Relaxed structures: Pm-3m LaPb3(100) on Pm-3m MgAg(100)

4 cells of LaPb3(100) on 9 of MgAg(100), with [001] along [010]; the film is strained by +0.2% and +0.2% in the plane and −0.1% along its normal. The learned potential PET-MAD placed the film on the substrate, for up to three pairs of terminations. DFT then relaxed up to 6 Å on each side of the interface, with the rest of the substrate held and the rest of the film rigid, and the same atoms of each slab alone.

The interface (36 Ag, 12 La, 36 Mg and 36 Pb atoms), relaxed in r2SCAN+rVV10:
120
Lattice="9.8574 0 0 0 9.8574 0 0 0 40.32" pbc="T T F"
Mg -0.001 0 7.094
Mg 3.285 0 7.094
Mg 6.571 0 7.094
Mg -0.001 3.285 7.094
Mg 3.285 3.285 7.094
Mg 6.571 3.285 7.094
Mg -0.001 6.571 7.094
Mg 3.285 6.571 7.094
Mg 6.571 6.571 7.094
Ag 1.643 1.644 8.64
Ag 4.929 1.644 8.64
Ag 8.215 1.644 8.64
Ag 1.643 4.93 8.64
Ag 4.929 4.93 8.64
Ag 8.215 4.93 8.64
Ag 1.643 8.215 8.64
Ag 4.929 8.215 8.64
Ag 8.215 8.215 8.64
Mg 0 0 10.308
Mg 3.286 0 10.308
Mg 6.572 0 10.308
Mg 0 3.285 10.308
Mg 3.286 3.285 10.308
Mg 6.572 3.285 10.308
Mg 0 6.571 10.308
Mg 3.286 6.571 10.308
Mg 6.572 6.571 10.308
Ag 1.643 1.643 11.907
Ag 4.929 1.643 11.907
Ag 8.214 1.643 11.907
Ag 1.643 4.929 11.907
Ag 4.929 4.929 11.907
Ag 8.214 4.929 11.907
Ag 1.643 8.214 11.907
Ag 4.929 8.214 11.907
Ag 8.214 8.214 11.907
Mg 0 0 13.55
Mg 3.286 0 13.55
Mg 6.572 0 13.55
Mg 0 3.286 13.55
Mg 3.286 3.286 13.55
Mg 6.572 3.286 13.55
Mg 0 6.572 13.55
Mg 3.286 6.572 13.55
Mg 6.572 6.572 13.55
Ag 1.598 1.643 15.104
Ag 4.979 1.642 15.142
Ag 8.185 1.643 15.224
Ag 8.21 4.946 15.203
Ag 1.635 4.962 15.201
Ag 4.941 4.989 15.178
Ag 1.635 8.181 15.202
Ag 4.939 8.155 15.18
Ag 8.211 8.197 15.204
Mg 3.195 0.007 16.694
Mg 3.2 3.28 16.691
Mg 9.829 6.57 16.73
Mg 6.571 3.433 16.776
Mg 6.573 9.712 16.774
Mg 0.053 0.129 16.928
Mg 0.052 3.156 16.924
Mg 3.426 6.57 16.939
Mg 6.491 6.57 17.166
Ag 4.939 1.642 18.07
Ag 1.596 5.074 18.33
Ag 1.597 8.06 18.331
Ag 7.815 1.645 18.397
Ag 8.464 4.903 18.362
Ag 8.461 8.236 18.359
Ag 4.667 4.487 18.595
Ag 4.671 8.654 18.587
Ag 2.03 1.652 18.653
Pb 6.904 4.005 20.512
Pb 6.904 9.161 20.503
Pb 2.143 4.003 20.837
Pb 2.142 9.162 20.825
La 9.518 1.655 20.938
La 4.458 6.58 20.938
La 9.538 6.579 20.908
La 4.532 1.653 21.07
Pb 7.016 6.581 23.19
Pb 7.051 1.651 23.29
Pb 9.423 4.134 23.265
Pb 4.56 4.158 23.332
Pb 2.059 6.582 23.306
Pb 4.559 9.003 23.328
Pb 9.424 9.028 23.261
Pb 2.045 1.65 23.378
La 4.542 1.653 25.739
La 9.471 1.653 25.739
Pb 2.078 4.117 25.739
Pb 7.006 4.117 25.739
La 4.542 6.581 25.739
La 9.471 6.581 25.739
Pb 2.078 9.046 25.739
Pb 7.006 9.046 25.739
Pb 2.078 1.653 28.196
Pb 7.006 1.653 28.196
Pb 4.542 4.117 28.196
Pb 9.471 4.117 28.196
Pb 2.078 6.581 28.196
Pb 7.006 6.581 28.196
Pb 4.542 9.046 28.196
Pb 9.471 9.046 28.196
La 4.535 1.648 30.524
La 9.464 1.648 30.524
La 4.535 6.577 30.524
La 9.464 6.577 30.524
Pb 2.076 4.111 31.021
Pb 7.005 4.111 31.021
Pb 2.076 9.04 31.021
Pb 7.005 9.04 31.021
Pb 2.069 1.645 33.284
Pb 6.998 1.645 33.284
Pb 4.545 4.118 33.276
Pb 9.474 4.118 33.276
Pb 2.069 6.573 33.284
Pb 6.998 6.573 33.284
Pb 4.545 9.047 33.276
Pb 9.474 9.047 33.276

The strained slab of Pm-3m LaPb3(100) alone (12 La and 36 Pb atoms), relaxed in r2SCAN+rVV10:
48
Lattice="9.8574 0 0 0 9.8574 0 0 0 25.6" pbc="T T F"
Pb 2.047 4.113 6.501
Pb 6.976 4.114 6.504
Pb 2.048 9.042 6.507
Pb 6.977 9.043 6.51
La 4.512 1.652 6.807
La 9.443 1.653 6.807
La 4.51 6.574 6.807
La 9.442 6.574 6.808
Pb 2.051 1.649 9.043
Pb 6.98 1.653 9.041
Pb 4.516 4.114 9.045
Pb 9.447 4.115 9.045
Pb 2.051 6.582 9.043
Pb 6.979 6.579 9.041
Pb 4.52 9.043 9.041
Pb 9.444 9.043 9.04
La 4.517 1.651 11.475
La 9.446 1.651 11.475
Pb 2.053 4.115 11.475
Pb 6.981 4.115 11.475
La 4.517 6.579 11.475
La 9.446 6.579 11.475
Pb 2.053 9.044 11.475
Pb 6.981 9.044 11.475
Pb 2.053 1.651 13.932
Pb 6.981 1.651 13.932
Pb 4.517 4.115 13.932
Pb 9.446 4.115 13.932
Pb 2.053 6.579 13.932
Pb 6.981 6.579 13.932
Pb 4.517 9.044 13.932
Pb 9.446 9.044 13.932
La 4.511 1.646 16.261
La 9.439 1.646 16.261
La 4.511 6.575 16.261
La 9.439 6.575 16.261
Pb 2.051 4.109 16.757
Pb 6.98 4.109 16.757
Pb 2.051 9.038 16.757
Pb 6.98 9.038 16.757
Pb 2.045 1.643 19.02
Pb 6.973 1.643 19.02
Pb 4.52 4.116 19.012
Pb 9.449 4.116 19.012
Pb 2.045 6.571 19.02
Pb 6.973 6.571 19.02
Pb 4.52 9.045 19.012
Pb 9.449 9.045 19.012

The interface (36 Ag, 12 La, 36 Mg and 36 Pb atoms), relaxed in r2SCAN+rVV10:
120
Lattice="9.8574 0 0 0 9.8574 0 0 0 40.32" pbc="T T F"
Mg -0.001 0 7.175
Mg 3.285 0 7.175
Mg 6.571 0 7.175
Mg -0.001 3.285 7.175
Mg 3.285 3.285 7.175
Mg 6.571 3.285 7.175
Mg -0.001 6.571 7.175
Mg 3.285 6.571 7.175
Mg 6.571 6.571 7.175
Ag 1.643 1.644 8.72
Ag 4.929 1.644 8.72
Ag 8.215 1.644 8.72
Ag 1.643 4.93 8.72
Ag 4.929 4.93 8.72
Ag 8.215 4.93 8.72
Ag 1.643 8.215 8.72
Ag 4.929 8.215 8.72
Ag 8.215 8.215 8.72
Mg 0 0 10.389
Mg 3.286 0 10.389
Mg 6.572 0 10.389
Mg 0 3.285 10.389
Mg 3.286 3.285 10.389
Mg 6.572 3.285 10.389
Mg 0 6.571 10.389
Mg 3.286 6.571 10.389
Mg 6.572 6.571 10.389
Ag 1.643 1.643 11.988
Ag 4.929 1.643 11.988
Ag 8.214 1.643 11.988
Ag 1.643 4.929 11.988
Ag 4.929 4.929 11.988
Ag 8.214 4.929 11.988
Ag 1.643 8.214 11.988
Ag 4.929 8.214 11.988
Ag 8.214 8.214 11.988
Mg 0 0 13.631
Mg 3.286 0 13.631
Mg 6.572 0 13.631
Mg 0 3.286 13.631
Mg 3.286 3.286 13.631
Mg 6.572 3.286 13.631
Mg 0 6.572 13.631
Mg 3.286 6.572 13.631
Mg 6.572 6.572 13.631
Ag 1.627 1.658 15.26
Ag 4.95 1.658 15.265
Ag 8.207 1.662 15.285
Ag 1.616 4.926 15.278
Ag 4.959 4.928 15.284
Ag 8.209 4.93 15.272
Ag 1.627 8.2 15.261
Ag 4.949 8.197 15.267
Ag 8.209 8.192 15.286
Mg 3.284 3.243 16.826
Mg 3.28 6.604 16.814
Mg 0.044 9.854 16.826
Mg 6.526 9.852 16.842
Mg 3.285 0.007 16.857
Mg 6.605 3.324 16.949
Mg 9.822 3.32 16.93
Mg 9.817 6.536 16.939
Mg 6.614 6.535 16.957
Ag 8.222 1.522 18.363
Ag 1.631 1.649 18.444
Ag 4.931 1.652 18.445
Ag 1.759 4.928 18.368
Ag 4.792 4.932 18.372
Ag 1.653 8.204 18.428
Ag 4.905 8.197 18.429
Ag 8.226 8.348 18.39
Ag 8.233 4.906 18.751
Pb 3.28 7.12 20.63
Pb 0.617 9.814 20.643
Pb 5.956 9.81 20.634
Pb 3.289 2.597 20.673
Pb 8.213 2.524 20.944
Pb 0.706 4.864 20.935
Pb 5.871 4.872 20.927
Pb 8.217 7.214 20.929
Pb 3.285 9.801 23.031
Pb 3.281 4.872 23.322
Pb 8.21 9.799 23.32
La 0.827 2.4 23.392
La 5.737 2.398 23.386
La 5.735 7.346 23.389
La 0.831 7.352 23.392
Pb 8.212 4.874 23.496
Pb 3.282 2.406 25.798
Pb 8.211 2.406 25.798
Pb 0.818 4.871 25.798
Pb 5.746 4.871 25.798
Pb 3.282 7.335 25.798
Pb 8.211 7.335 25.798
Pb 0.818 9.799 25.798
Pb 5.746 9.799 25.798
La 0.818 2.406 28.255
La 5.746 2.406 28.255
Pb 3.282 4.871 28.255
Pb 8.211 4.871 28.255
La 0.818 7.335 28.255
La 5.746 7.335 28.255
Pb 3.282 9.799 28.255
Pb 8.211 9.799 28.255
Pb 3.281 2.414 30.688
Pb 8.21 2.414 30.688
Pb 0.818 4.873 30.688
Pb 5.747 4.873 30.688
Pb 3.281 7.342 30.688
Pb 8.21 7.342 30.688
Pb 0.818 9.802 30.688
Pb 5.747 9.802 30.688
La 0.815 2.405 32.944
La 5.744 2.405 32.944
La 0.815 7.334 32.944
La 5.744 7.334 32.944
Pb 3.278 4.865 33.177
Pb 8.207 4.865 33.177
Pb 3.278 9.794 33.177
Pb 8.207 9.794 33.177

The strained slab of Pm-3m LaPb3(100) alone (12 La and 36 Pb atoms), relaxed in r2SCAN+rVV10:
48
Lattice="9.8574 0 0 0 9.8574 0 0 0 25.6" pbc="T T F"
Pb 3.287 2.412 6.679
Pb 8.216 2.412 6.678
Pb 0.824 4.877 6.681
Pb 5.753 4.876 6.681
Pb 3.287 7.341 6.679
Pb 8.215 7.341 6.679
Pb 0.824 9.805 6.681
Pb 5.753 9.806 6.681
Pb 3.288 4.876 9.009
Pb 8.217 4.876 9.009
Pb 3.288 9.805 9.009
Pb 8.217 9.805 9.01
La 0.824 2.412 9.322
La 5.752 2.412 9.322
La 0.824 7.341 9.322
La 5.752 7.341 9.322
Pb 3.289 2.412 11.653
Pb 8.217 2.412 11.653
Pb 0.824 4.876 11.653
Pb 5.753 4.876 11.653
Pb 3.289 7.34 11.653
Pb 8.217 7.34 11.653
Pb 0.824 9.805 11.653
Pb 5.753 9.805 11.653
La 0.824 2.412 14.11
La 5.753 2.412 14.11
Pb 3.289 4.876 14.11
Pb 8.217 4.876 14.11
La 0.824 7.34 14.11
La 5.753 7.34 14.11
Pb 3.289 9.805 14.11
Pb 8.217 9.805 14.11
Pb 3.288 2.419 16.543
Pb 8.216 2.419 16.543
Pb 0.825 4.878 16.542
Pb 5.753 4.878 16.542
Pb 3.288 7.348 16.543
Pb 8.216 7.348 16.543
Pb 0.825 9.807 16.542
Pb 5.753 9.807 16.542
La 0.822 2.41 18.798
La 5.75 2.41 18.798
La 0.822 7.339 18.798
La 5.75 7.339 18.798
Pb 3.285 4.871 19.031
Pb 8.214 4.871 19.031
Pb 3.285 9.799 19.031
Pb 8.214 9.799 19.031

The interface (36 Ag, 12 La, 36 Mg and 36 Pb atoms), relaxed in r2SCAN+rVV10:
120
Lattice="9.8574 0 0 0 9.8574 0 0 0 40.32" pbc="T T F"
Ag 1.641 1.643 7.052
Ag 4.927 1.643 7.052
Ag 8.213 1.643 7.052
Ag 1.641 4.929 7.052
Ag 4.927 4.929 7.052
Ag 8.213 4.929 7.052
Ag 1.641 8.215 7.052
Ag 4.927 8.215 7.052
Ag 8.213 8.215 7.052
Mg 3.285 -0.001 8.598
Mg 6.57 -0.001 8.598
Mg 9.856 -0.001 8.598
Mg 3.285 3.285 8.598
Mg 6.57 3.285 8.598
Mg 9.856 3.285 8.598
Mg 3.285 6.571 8.598
Mg 6.57 6.571 8.598
Mg 9.856 6.571 8.598
Ag 1.641 1.644 10.262
Ag 4.927 1.644 10.262
Ag 8.213 1.644 10.262
Ag 1.641 4.93 10.262
Ag 4.927 4.93 10.262
Ag 8.213 4.93 10.262
Ag 1.641 8.215 10.262
Ag 4.927 8.215 10.262
Ag 8.213 8.215 10.262
Mg 0 0 11.878
Mg 3.286 0 11.878
Mg 6.572 0 11.878
Mg 0 3.286 11.878
Mg 3.286 3.286 11.878
Mg 6.572 3.286 11.878
Mg 0 6.572 11.878
Mg 3.286 6.572 11.878
Mg 6.572 6.572 11.878
Ag 1.643 1.643 13.521
Ag 4.929 1.643 13.521
Ag 8.214 1.643 13.521
Ag 1.643 4.929 13.521
Ag 4.929 4.929 13.521
Ag 8.214 4.929 13.521
Ag 1.643 8.214 13.521
Ag 4.929 8.214 13.521
Ag 8.214 8.214 13.521
Mg 3.287 0.002 15.147
Mg 6.574 0.001 15.141
Mg 3.278 3.276 15.137
Mg 6.578 3.274 15.144
Mg 9.853 3.283 15.141
Mg 3.28 6.579 15.136
Mg 6.578 6.582 15.141
Mg 9.851 6.573 15.142
Mg 9.848 0.003 15.157
Ag 4.925 1.668 16.749
Ag 1.654 4.932 16.717
Ag 4.943 4.922 16.73
Ag 4.919 8.197 16.738
Ag 1.626 1.611 16.777
Ag 8.224 1.642 16.784
Ag 8.175 4.926 16.752
Ag 1.621 8.244 16.774
Ag 8.234 8.22 16.779
Mg 0.012 3.334 18.308
Mg 3.272 3.308 18.35
Mg 0.006 6.527 18.332
Mg 3.28 6.55 18.345
Mg 6.531 9.851 18.282
Mg 6.559 3.28 18.448
Mg 6.552 6.581 18.397
Mg 3.327 9.856 18.378
Mg 9.823 0.011 18.565
Pb 1.957 5.008 20.75
Pb 4.64 7.643 20.821
Pb 4.613 2.474 20.894
Pb 7.1 5.031 20.941
Pb 2.033 0.106 21.032
Pb 9.51 2.483 21.048
Pb 9.505 7.602 21.025
Pb 7.091 0.107 21.088
Pb 4.583 5.038 23.23
Pb 9.494 5.038 23.425
Pb 4.573 0.111 23.46
La 2.11 2.575 23.547
La 7.055 2.553 23.521
La 2.12 7.495 23.545
La 7.049 7.521 23.536
Pb 9.517 0.104 23.57
Pb 2.112 0.106 25.959
Pb 7.041 0.106 25.959
Pb 4.577 2.571 25.959
Pb 9.506 2.571 25.959
Pb 2.112 5.035 25.959
Pb 7.041 5.035 25.959
Pb 4.577 7.5 25.959
Pb 9.506 7.5 25.959
Pb 4.577 0.106 28.416
Pb 9.506 0.106 28.416
La 2.112 2.571 28.416
La 7.041 2.571 28.416
Pb 4.577 5.035 28.416
Pb 9.506 5.035 28.416
La 2.112 7.5 28.416
La 7.041 7.5 28.416
Pb 2.113 0.109 30.849
Pb 7.042 0.109 30.849
Pb 4.576 2.578 30.849
Pb 9.504 2.578 30.849
Pb 2.113 5.038 30.849
Pb 7.042 5.038 30.849
Pb 4.576 7.507 30.849
Pb 9.504 7.507 30.849
La 2.11 2.57 33.105
La 7.039 2.57 33.105
La 2.11 7.498 33.105
La 7.039 7.498 33.105
Pb 4.573 0.101 33.338
Pb 9.502 0.101 33.338
Pb 4.573 5.03 33.338
Pb 9.502 5.03 33.338
